Relaxed structures: Im-3m Li(100) on Pm-3m ScRh3(100)

5 cells of Li(100) on 4 of ScRh3(100), with [012] along [010]; the film is strained by +0.2% and +0.2% in the plane and −0.2% along its normal. The learned potential PET-MAD placed the film on the substrate, for up to three pairs of terminations. DFT then relaxed up to 6 Å on each side of the interface, with the rest of the substrate held and the rest of the film rigid, and the same atoms of each slab alone.

The interface (Li35Rh36Sc12), relaxed in r2SCAN+rVV10:
83
Lattice="7.7817 0 0 0 7.7817 0 0 0 34.56" pbc="T T F"
Sc 0.003 0.001 6.802
Sc 3.894 0.001 6.802
Rh 1.947 1.946 6.828
Rh 5.838 1.946 6.828
Sc 0.003 3.891 6.802
Sc 3.894 3.891 6.802
Rh 1.947 5.836 6.828
Rh 5.838 5.836 6.828
Rh 1.946 0 8.711
Rh 5.837 0 8.711
Rh 0 1.946 8.712
Rh 3.891 1.946 8.712
Rh 1.946 3.891 8.711
Rh 5.837 3.891 8.711
Rh 0 5.837 8.712
Rh 3.891 5.837 8.712
Rh 1.944 1.947 10.639
Rh 5.835 1.947 10.639
Rh 1.944 5.838 10.639
Rh 5.835 5.838 10.639
Sc 3.889 0.003 10.657
Sc 7.78 0.003 10.657
Sc 3.889 3.894 10.657
Sc 7.78 3.894 10.657
Rh 0.001 1.941 12.584
Rh 3.889 1.943 12.576
Rh 1.939 3.898 12.575
Rh 5.836 3.895 12.571
Rh 0.001 5.841 12.584
Rh 3.883 5.842 12.581
Rh 1.94 7.776 12.589
Rh 5.838 7.779 12.591
Sc 3.886 0.011 14.523
Rh 1.937 1.941 14.504
Rh 5.832 1.941 14.499
Sc 0 3.906 14.504
Sc 3.895 3.895 14.484
Rh 5.833 5.831 14.516
Sc 0.017 7.78 14.543
Rh 1.929 5.833 14.552
Rh 5.862 0.007 16.408
Rh 3.891 2.01 16.439
Rh 7.753 2.004 16.429
Rh 1.976 3.827 16.43
Rh 5.855 3.841 16.446
Rh 3.887 5.836 16.402
Rh 1.991 0.023 16.455
Rh 7.716 5.828 16.466
Li 3.963 0.034 18.085
Li 0.004 0.051 18.051
Li 1.958 5.783 18.076
Li 0.005 3.867 18.219
Li 3.921 3.913 18.239
Li 5.723 5.818 18.215
Li 1.929 1.997 18.322
Li 5.81 1.895 18.385
Li 7.594 6.104 20.16
Li 2.212 7.523 20.151
Li 2.131 4.618 20.846
Li 7.706 1.232 20.912
Li 3.632 2.081 20.993
Li 6.148 3.815 20.996
Li 4.904 6.887 21.058
Li 5.666 1.434 22.966
Li 0.997 2.99 22.966
Li 4.11 4.546 22.966
Li 7.223 6.103 22.966
Li 2.554 7.659 22.966
Li 0.217 0.659 24.647
Li 3.33 2.215 24.647
Li 6.442 3.771 24.647
Li 1.773 5.328 24.647
Li 4.886 6.884 24.647
Li 5.664 1.443 26.317
Li 0.995 2.999 26.317
Li 4.107 4.556 26.317
Li 7.22 6.112 26.317
Li 2.551 7.668 26.317
Li 0.213 0.666 28.161
Li 3.326 2.223 28.161
Li 6.438 3.779 28.161
Li 1.769 5.335 28.161
Li 4.882 6.892 28.161

The strained slab of Im-3m Li(100) alone (Li35), relaxed in r2SCAN+rVV10:
35
Lattice="7.7817 0 0 0 7.7817 0 0 0 24" pbc="T T F"
Li 0.233 0.648 6.426
Li 3.346 2.205 6.426
Li 6.458 3.761 6.426
Li 1.789 5.318 6.426
Li 4.902 6.874 6.425
Li 5.681 1.425 8.433
Li 1.011 2.982 8.433
Li 4.124 4.538 8.433
Li 7.236 6.095 8.433
Li 2.568 7.651 8.433
Li 0.233 0.646 10.309
Li 3.346 2.203 10.309
Li 6.459 3.759 10.309
Li 1.79 5.315 10.308
Li 4.902 6.872 10.309
Li 5.681 1.423 11.999
Li 1.012 2.98 11.999
Li 4.125 4.536 11.999
Li 7.237 6.092 11.999
Li 2.568 7.649 11.999
Li 0.232 0.648 13.68
Li 3.345 2.205 13.68
Li 6.457 3.761 13.68
Li 1.788 5.317 13.68
Li 4.901 6.874 13.68
Li 5.679 1.433 15.35
Li 1.01 2.989 15.35
Li 4.122 4.545 15.35
Li 7.235 6.102 15.35
Li 2.566 7.658 15.35
Li 0.228 0.656 17.194
Li 3.341 2.212 17.194
Li 6.453 3.769 17.194
Li 1.784 5.325 17.194
Li 4.897 6.881 17.194

The interface (Li35Rh36Sc12), relaxed in r2SCAN+rVV10:
83
Lattice="7.7817 0 0 0 7.7817 0 0 0 35.84" pbc="T T F"
Rh 0.002 1.945 7.109
Rh 3.893 1.945 7.109
Rh 1.948 3.884 7.11
Rh 5.839 3.884 7.11
Rh 0.002 5.836 7.109
Rh 3.893 5.836 7.109
Rh 1.948 7.775 7.11
Rh 5.839 7.775 7.11
Rh 1.946 1.944 8.936
Rh 5.837 1.944 8.936
Rh 1.946 5.835 8.936
Rh 5.837 5.835 8.936
Sc 0.002 0.002 8.961
Sc 3.893 0.002 8.961
Sc 0.002 3.893 8.961
Sc 3.893 3.893 8.961
Rh 0.002 1.944 10.883
Rh 3.892 1.944 10.883
Rh 1.946 3.887 10.883
Rh 5.837 3.887 10.883
Rh 0.002 5.835 10.883
Rh 3.892 5.835 10.883
Rh 1.946 7.778 10.883
Rh 5.837 7.778 10.883
Sc 3.887 0 12.841
Rh 1.945 1.945 12.796
Rh 5.839 1.94 12.789
Sc 0.005 3.89 12.83
Sc 3.888 3.887 12.84
Rh 1.948 5.833 12.796
Rh 5.836 5.837 12.791
Sc 0.006 7.779 12.834
Rh 5.843 0.001 14.747
Rh 0.012 1.945 14.746
Rh 5.845 3.879 14.733
Rh 7.772 5.833 14.745
Rh 3.888 1.94 14.764
Rh 1.938 3.899 14.756
Rh 3.896 5.836 14.757
Rh 1.943 7.772 14.768
Sc 3.935 3.888 16.556
Sc 7.729 3.911 16.601
Sc 3.911 7.778 16.583
Sc 7.771 7.755 16.586
Rh 5.871 1.926 16.737
Rh 1.931 1.966 16.701
Rh 1.936 5.812 16.732
Rh 5.825 5.835 16.766
Li 1.942 0.414 18.786
Li 1.936 3.574 18.779
Li 4.298 1.981 18.854
Li 3.506 5.817 18.863
Li 5.885 7.428 18.979
Li 7.39 1.953 19.067
Li 5.812 4.381 19.142
Li 0.523 5.837 19.118
Li 2.359 2.215 21.021
Li 3.694 7.592 21.007
Li 5.289 2.107 21.647
Li 0.809 7.713 21.569
Li 0.064 3.745 21.676
Li 3.173 4.858 21.747
Li 6.104 6.254 21.776
Li 7.036 1.062 23.74
Li 2.367 2.619 23.74
Li 5.479 4.175 23.74
Li 0.81 5.732 23.74
Li 3.923 7.288 23.74
Li 1.587 0.287 25.421
Li 4.699 1.844 25.421
Li 0.03 3.4 25.421
Li 3.143 4.957 25.421
Li 6.255 6.513 25.421
Li 7.033 1.072 27.091
Li 2.364 2.628 27.091
Li 5.477 4.184 27.091
Li 0.808 5.741 27.091
Li 3.921 7.297 27.091
Li 1.582 0.295 28.935
Li 4.695 1.852 28.935
Li 0.026 3.408 28.935
Li 3.139 4.964 28.935
Li 6.252 6.521 28.935
